Relaxed crystal structures

Bi2NiTcO6 (R3), relaxed in r2SCAN+rVV10:
{"group": "R3", "cell": {"a": 5.618, "c": 13.566}, "sites": [["Bi", "3a", 0, 0, 0], ["Bi", "3a", 0, 0, 0.4987], ["Ni", "3a", 0, 0, 0.227], ["Tc", "3a", 0, 0, 0.7239], ["O", "9b", 0.4319, 0.0274, 0.9605], ["O", "9b", 0.9825, 0.5693, 0.4598]]}

Bi14Fe12O39 (C2), relaxed in r2SCAN+rVV10:
{"group": "C2", "cell": {"a": 15.565, "b": 15.331, "c": 10.924, "beta": 134.53}, "sites": [["Bi", "2a", 0, 0, 0], ["Bi", "2a", 0, 0.3832, 0], ["Bi", "4c", 0.0018, 0.027, 0.6712], ["Bi", "4c", 0.0198, 0.3636, 0.6902], ["Bi", "4c", 0.1564, 0.8545, 0.6488], ["Bi", "4c", 0.1667, 0.5122, 0.6275], ["Bi", "4c", 0.1779, 0.1928, 0.3607], ["Bi", "4c", 0.1963, 0.1931, 0.0052], ["Fe", "4c", 0.0153, 0.6807, 0.362], ["Fe", "4c", 0.1562, 0.5293, 0.9771], ["Fe", "4c", 0.1633, 0.2088, 0.6466], ["Fe", "4c", 0.1654, 0.857, 0.3407], ["Fe", "4c", 0.1768, 0.5271, 0.3288], ["Fe", "4c", 0.1779, 0.8682, 0.0143], ["O", "2b", 0, 0.1967, 0.5], ["O", "2b", 0, 0.5901, 0.5], ["O", "2b", 0, 0.7541, 0.5], ["O", "4c", 0.0152, 0.1058, 0.1963], ["O", "4c", 0.017, 0.4644, 0.2079], ["O", "4c", 0.0217, 0.2816, 0.8382], ["O", "4c", 0.0238, 0.9271, 0.8302], ["O", "4c", 0.107, 0.6351, 0.8549], ["O", "4c", 0.1167, 0.7756, 0.4098], ["O", "4c", 0.1426, 0.5987, 0.4455], ["O", "4c", 0.1457, 0.8948, 0.1556], ["O", "4c", 0.1581, 0.4823, 0.1437], ["O", "4c", 0.1709, 0.8133, 0.8476], ["O", "4c", 0.1813, 0.077, 0.8465], ["O", "4c", 0.181, 0.299, 0.5417], ["O", "4c", 0.1864, 0.2865, 0.2109], ["O", "4c", 0.1949, 0.4507, 0.8824], ["O", "4c", 0.2013, 0.0989, 0.1994], ["O", "4c", 0.2046, 0.2716, 0.8323], ["O", "4c", 0.21, 0.1151, 0.6], ["O", "4c", 0.2187, 0.9516, 0.4851]]}

CsBi5Fe6O17 (C2), relaxed in r2SCAN+rVV10:
{"group": "C2", "cell": {"a": 15.409, "b": 15.378, "c": 10.899, "beta": 133.6}, "sites": [["Cs", "2a", 0, 0, 0], ["Cs", "2b", 0, 0.7406, 0.5], ["Bi", "2a", 0, 0.2879, 0], ["Bi", "2a", 0, 0.7036, 0], ["Bi", "4c", 0.0066, 0.3363, 0.6753], ["Bi", "4c", 0.174, 0.1665, 0.6682], ["Bi", "4c", 0.201, 0.4936, 0.4017], ["Bi", "4c", 0.2115, 0.4993, 0.0071], ["Fe", "4c", 0.0177, 0.9846, 0.3579], ["Fe", "4c", 0.159, 0.5011, 0.649], ["Fe", "4c", 0.1623, 0.8264, 0.9786], ["Fe", "4c", 0.1691, 0.8302, 0.3507], ["Fe", "4c", 0.1891, 0.157, 0.358], ["Fe", "4c", 0.1909, 0.1769, 0.0271], ["O", "2b", 0, 0.0204, 0.5], ["O", "2b", 0, 0.4674, 0.5], ["O", "4c", 0.0096, 0.7998, 0.1492], ["O", "4c", 0.025, 0.4257, 0.2192], ["O", "4c", 0.0428, 0.2426, 0.8507], ["O", "4c", 0.1074, 0.0721, 0.368], ["O", "4c", 0.1168, 0.939, 0.8565], ["O", "4c", 0.1307, 0.894, 0.4574], ["O", "4c", 0.1373, 0.1904, 0.1497], ["O", "4c", 0.1707, 0.5886, 0.5335], ["O", "4c", 0.1743, 0.1175, 0.8527], ["O", "4c", 0.1833, 0.3887, 0.8406], ["O", "4c", 0.1863, 0.5829, 0.2275], ["O", "4c", 0.1894, 0.7599, 0.1588], ["O", "4c", 0.1938, 0.757, 0.8809], ["O", "4c", 0.2204, 0.5654, 0.8445], ["O", "4c", 0.2228, 0.2446, 0.4998], ["O", "4c", 0.2381, 0.418, 0.6312]]}

CsBi5Fe6O17 (C2), relaxed in r2SCAN+rVV10:
{"group": "C2", "cell": {"a": 15.601, "b": 15.503, "c": 11.014, "beta": 134.9}, "sites": [["Cs", "2a", 0, 0, 0], ["Cs", "2b", 0, 0.2509, 0.5], ["Bi", "2a", 0, 0.2844, 0], ["Bi", "2a", 0, 0.7132, 0], ["Bi", "4c", 0.0389, 0.6748, 0.6898], ["Bi", "4c", 0.1495, 0.8257, 0.6111], ["Bi", "4c", 0.2114, 0.5013, 0.4399], ["Bi", "4c", 0.2285, 0.4967, 0.0181], ["Fe", "4c", 0.0062, 0.0116, 0.3463], ["Fe", "4c", 0.1555, 0.1721, 0.9712], ["Fe", "4c", 0.1591, 0.4882, 0.6651], ["Fe", "4c", 0.1616, 0.1685, 0.3342], ["Fe", "4c", 0.1722, 0.8306, 0.0105], ["Fe", "4c", 0.1853, 0.8274, 0.341], ["O", "2b", 0, 0.5243, 0.5], ["O", "2b", 0, 0.9752, 0.5], ["O", "4c", 0.0032, 0.2272, 0.19], ["O", "4c", 0.0044, 0.7979, 0.1484], ["O", "4c", 0.0206, 0.8118, 0.6392], ["O", "4c", 0.1095, 0.9383, 0.8664], ["O", "4c", 0.1187, 0.6892, 0.5985], ["O", "4c", 0.1232, 0.0956, 0.8056], ["O", "4c", 0.1364, 0.0927, 0.4486], ["O", "4c", 0.136, 0.9226, 0.4149], ["O", "4c", 0.1402, 0.1954, 0.1357], ["O", "4c", 0.181, 0.4035, 0.5578], ["O", "4c", 0.1848, 0.4064, 0.824], ["O", "4c", 0.1849, 0.7755, 0.1813], ["O", "4c", 0.2164, 0.5771, 0.8553], ["O", "4c", 0.2195, 0.7472, 0.9449], ["O", "4c", 0.2281, 0.7534, 0.5093], ["O", "4c", 0.2468, 0.0616, 0.3567]]}

CsBi5Co6O17 (C2), relaxed in r2SCAN+rVV10:
{"group": "C2", "cell": {"a": 15.144, "b": 15.154, "c": 10.845, "beta": 133.63}, "sites": [["Cs", "2a", 0, 0, 0], ["Cs", "2b", 0, 0.7588, 0.5], ["Bi", "2a", 0, 0.2947, 0], ["Bi", "2a", 0, 0.7034, 0], ["Bi", "4c", 0.0023, 0.3301, 0.3355], ["Bi", "4c", 0.1638, 0.1557, 0.6572], ["Bi", "4c", 0.2041, 0.4977, 0.0012], ["Bi", "4c", 0.2139, 0.4928, 0.4289], ["Co", "4c", 0.0091, 0.9892, 0.3472], ["Co", "4c", 0.1562, 0.5065, 0.6524], ["Co", "4c", 0.1661, 0.8209, 0.9814], ["Co", "4c", 0.1719, 0.8251, 0.3403], ["Co", "4c", 0.1867, 0.1617, 0.3509], ["Co", "4c", 0.1886, 0.1738, 0.0235], ["O", "2b", 0, 0.0347, 0.5], ["O", "2b", 0, 0.4723, 0.5], ["O", "4c", 0.0065, 0.8033, 0.1446], ["O", "4c", 0.0384, 0.2403, 0.8469], ["O", "4c", 0.046, 0.42, 0.2405], ["O", "4c", 0.1134, 0.0773, 0.3828], ["O", "4c", 0.1292, 0.9286, 0.8484], ["O", "4c", 0.1325, 0.9003, 0.4498], ["O", "4c", 0.142, 0.1992, 0.1497], ["O", "4c", 0.1642, 0.1095, 0.8443], ["O", "4c", 0.1696, 0.5919, 0.5346], ["O", "4c", 0.1781, 0.3842, 0.8425], ["O", "4c", 0.1877, 0.742, 0.8876], ["O", "4c", 0.191, 0.7585, 0.1681], ["O", "4c", 0.1963, 0.5667, 0.2368], ["O", "4c", 0.2181, 0.2519, 0.4931], ["O", "4c", 0.237, 0.4215, 0.6349], ["O", "4c", 0.2386, 0.5607, 0.8574]]}

Bi14Fe12MoO42 (C2), relaxed in r2SCAN+rVV10:
{"group": "C2", "cell": {"a": 15.469, "b": 15.401, "c": 10.924, "beta": 134.8}, "sites": [["Bi", "2a", 0, 0, 0], ["Bi", "2a", 0, 0.3623, 0], ["Bi", "4c", 0.0011, 0.0166, 0.6664], ["Bi", "4c", 0.0545, 0.3599, 0.7292], ["Bi", "4c", 0.1667, 0.8481, 0.6653], ["Bi", "4c", 0.1717, 0.5055, 0.6148], ["Bi", "4c", 0.1773, 0.1892, 0.369], ["Bi", "4c", 0.1957, 0.1744, 0.0112], ["Fe", "4c", 0.0004, 0.6843, 0.335], ["Fe", "4c", 0.1534, 0.8465, 0.9844], ["Fe", "4c", 0.1585, 0.8434, 0.3229], ["Fe", "4c", 0.1642, 0.5182, 0.0062], ["Fe", "4c", 0.1666, 0.1783, 0.6641], ["Fe", "4c", 0.1717, 0.5174, 0.3262], ["Mo", "2a", 0, 0.6827, 0], ["O", "2b", 0, 0.1921, 0.5], ["O", "2b", 0, 0.6597, 0.5], ["O", "4c", 0.0015, 0.4634, 0.1732], ["O", "4c", 0.0023, 0.0941, 0.8219], ["O", "4c", 0.0036, 0.9144, 0.8112], ["O", "4c", 0.0054, 0.7508, 0.8758], ["O", "4c", 0.0075, 0.2762, 0.8178], ["O", "4c", 0.1215, 0.6053, 0.8474], ["O", "4c", 0.1289, 0.6148, 0.1348], ["O", "4c", 0.1307, 0.7776, 0.8004], ["O", "4c", 0.1344, 0.5983, 0.4281], ["O", "4c", 0.1341, 0.7782, 0.458], ["O", "4c", 0.1645, 0.8938, 0.1629], ["O", "4c", 0.1738, 0.0852, 0.5433], ["O", "4c", 0.1774, 0.084, 0.8156], ["O", "4c", 0.1788, 0.2719, 0.1848], ["O", "4c", 0.1893, 0.4522, 0.1911], ["O", "4c", 0.1896, 0.0847, 0.1988], ["O", "4c", 0.2049, 0.2634, 0.8422], ["O", "4c", 0.2197, 0.2602, 0.5963], ["O", "4c", 0.2226, 0.4221, 0.9635], ["O", "4c", 0.2427, 0.4408, 0.5205]]}

K4NaBi11Fe12O38 (F-43m), relaxed in HSE06+D3:
{"group": "F-43m", "cell": {"a": 15.559}, "sites": [["Fe", "48h", 0.1656, 0.1656, -0.0067], ["Bi", "24f", 0.2903, 0, 0], ["K", "16e", 0.3371, 0.3371, 0.3371], ["Bi", "16e", 0.6623, 0.6623, 0.6623], ["Bi", "4a", 0, 0, 0], ["Na", "4b", 0.5, 0.5, 0.5], ["O", "48h", 0.0764, 0.0764, 0.2066], ["O", "48h", 0.0953, 0.0953, -0.2326], ["O", "24g", 0.0103, 0.25, 0.25], ["O", "16e", 0.586, 0.586, 0.586], ["O", "16e", 0.9271, 0.9271, 0.9271]]}

K4LiBi11Fe12O38 (F-43m), relaxed in r2SCAN+rVV10:
{"group": "F-43m", "cell": {"a": 15.598}, "sites": [["Fe", "48h", 0.1656, 0.1656, -0.0061], ["Bi", "24f", 0.2917, 0, 0], ["K", "16e", 0.3375, 0.3375, 0.3375], ["Bi", "16e", 0.6609, 0.6609, 0.6609], ["Bi", "4a", 0, 0, 0], ["Li", "4b", 0.5, 0.5, 0.5], ["O", "48h", 0.0771, 0.0771, 0.2067], ["O", "48h", 0.095, 0.095, -0.2329], ["O", "24g", 0.0092, 0.25, 0.25], ["O", "16e", 0.582, 0.582, 0.582], ["O", "16e", 0.9264, 0.9264, 0.9264]]}
